Relaxed structures: P63mc InN(11-20) on Pnnm RuP2(101)

1 cell of InN(11-20) on 1 of RuP2(101), with [0001] along [10-1]; the film is strained by +2.5% and −3.9% in the plane and +1.1% along its normal. The learned potential PET-MAD placed the film on the substrate, for up to three pairs of terminations. DFT then relaxed up to 6 Å on each side of the interface, with the rest of the substrate held and the rest of the film rigid, and the same atoms of each slab alone.

The interface (26 In, 26 N, 36 P and 18 Ru atoms), relaxed in r2SCAN+rVV10:
106
Lattice="5.8654 0 0 0 5.8914 0 0 0 57.6" pbc="T T F"
P 4.821 3.719 6.726
P 1.887 5.123 6.721
Ru 2.664 3.01 7.13
Ru 5.599 5.83 7.129
P 3.401 0.756 7.236
P 0.467 2.193 7.238
P 3.39 3.682 9.13
P 0.46 5.158 9.13
Ru 4.109 0.007 9.555
Ru 1.174 2.941 9.556
P 1.914 0.751 9.929
P 4.843 2.196 9.93
P 1.951 3.69 11.627
P 4.884 5.147 11.627
Ru 2.672 0 12.034
Ru 5.605 2.946 12.034
P 0.46 0.744 12.442
P 3.392 2.201 12.442
P 0.528 3.69 14.141
P 3.461 5.147 14.141
Ru 1.249 0 14.549
Ru 4.182 2.946 14.549
P 4.902 0.744 14.956
P 1.97 2.201 14.956
P 4.971 3.69 16.655
P 2.038 5.147 16.655
Ru 5.692 0 17.063
Ru 2.759 2.946 17.063
P 3.479 0.744 17.471
P 0.547 2.201 17.471
P 3.548 3.69 19.169
P 0.615 5.147 19.169
Ru 4.269 0 19.577
Ru 1.336 2.946 19.577
P 2.057 0.744 19.985
P 4.989 2.201 19.985
P 2.125 3.69 21.683
P 5.058 5.147 21.683
Ru 2.846 0 22.091
Ru 5.779 2.946 22.091
P 0.634 0.744 22.499
P 3.566 2.201 22.499
P 0.7 3.677 24.2
P 3.632 5.159 24.2
Ru 4.372 2.966 24.588
Ru 1.439 5.87 24.587
P 5.079 0.746 25.015
P 2.146 2.198 25.014
P 5.107 3.749 26.75
P 2.174 5.083 26.75
Ru 0.009 0.119 27.039
Ru 2.941 2.822 27.039
P 3.683 0.512 27.862
P 0.75 2.427 27.86
N 0.41 3.155 29.4
In 4.001 3.465 29.38
In 1.069 5.363 29.379
N 3.343 5.673 29.401
N 0.462 0.365 31.245
In 4.177 0.565 31.223
In 1.244 2.37 31.222
N 3.395 2.57 31.246
N 0.483 3.362 32.983
In 4.18 3.455 33.023
In 1.248 5.371 33.022
N 3.415 5.464 32.983
N 0.487 0.456 34.788
In 4.176 0.469 34.789
In 1.244 2.466 34.788
N 3.421 2.479 34.789
N 0.487 3.402 36.578
In 4.176 3.415 36.579
In 1.244 5.411 36.578
N 3.421 5.425 36.579
N 0.487 0.456 38.368
In 4.176 0.469 38.369
In 1.244 2.466 38.368
N 3.421 2.479 38.369
N 0.487 3.402 40.158
In 4.176 3.415 40.159
In 1.244 5.411 40.158
N 3.421 5.425 40.159
N 0.487 0.456 41.948
In 4.176 0.469 41.949
In 1.244 2.466 41.948
N 3.421 2.479 41.949
N 0.487 3.402 43.738
In 4.176 3.415 43.739
In 1.244 5.411 43.738
N 3.421 5.425 43.739
N 0.487 0.456 45.528
In 4.176 0.469 45.529
In 1.244 2.466 45.528
N 3.421 2.479 45.529
N 0.496 3.387 47.326
In 4.184 3.426 47.293
In 1.252 5.399 47.291
N 3.429 5.438 47.326
N 0.485 0.437 49.104
In 4.176 0.502 49.138
In 1.243 2.43 49.14
N 3.417 2.496 49.104
In 4.331 3.618 50.682
In 1.4 5.204 50.679
N 0.491 3.35 50.923
N 3.424 5.472 50.921

The strained slab of P63mc InN(11-20) alone (26 In and 26 N atoms), relaxed in r2SCAN+rVV10:
52
Lattice="5.8654 0 0 0 5.8914 0 0 0 34.56" pbc="T T F"
N 0.469 3.353 6.516
N 3.401 5.465 6.516
In 4.299 3.601 6.739
In 1.366 5.217 6.739
N 0.451 0.439 8.333
In 4.146 0.492 8.301
In 1.213 2.434 8.301
N 3.384 2.487 8.333
N 0.459 3.383 10.118
In 4.15 3.42 10.139
In 1.217 5.396 10.138
N 3.392 5.433 10.118
N 0.452 0.45 11.909
In 4.141 0.463 11.91
In 1.209 2.46 11.909
N 3.385 2.473 11.91
N 0.452 3.396 13.699
In 4.141 3.409 13.7
In 1.209 5.406 13.699
N 3.385 5.419 13.7
N 0.452 0.45 15.489
In 4.141 0.463 15.49
In 1.209 2.46 15.489
N 3.385 2.473 15.49
N 0.452 3.396 17.279
In 4.141 3.409 17.28
In 1.209 5.406 17.279
N 3.385 5.419 17.28
N 0.452 0.45 19.069
In 4.141 0.463 19.07
In 1.209 2.46 19.069
N 3.385 2.473 19.07
N 0.452 3.396 20.859
In 4.141 3.409 20.86
In 1.209 5.406 20.859
N 3.385 5.419 20.86
N 0.452 0.45 22.649
In 4.141 0.463 22.65
In 1.209 2.46 22.649
N 3.385 2.473 22.65
N 0.461 3.382 24.446
In 4.148 3.42 24.413
In 1.216 5.393 24.412
N 3.393 5.432 24.446
N 0.449 0.432 26.224
N 3.381 2.49 26.225
In 4.14 0.497 26.259
In 1.208 2.425 26.26
In 4.296 3.612 27.803
In 1.364 5.199 27.8
N 0.455 3.345 28.044
N 3.388 5.466 28.041
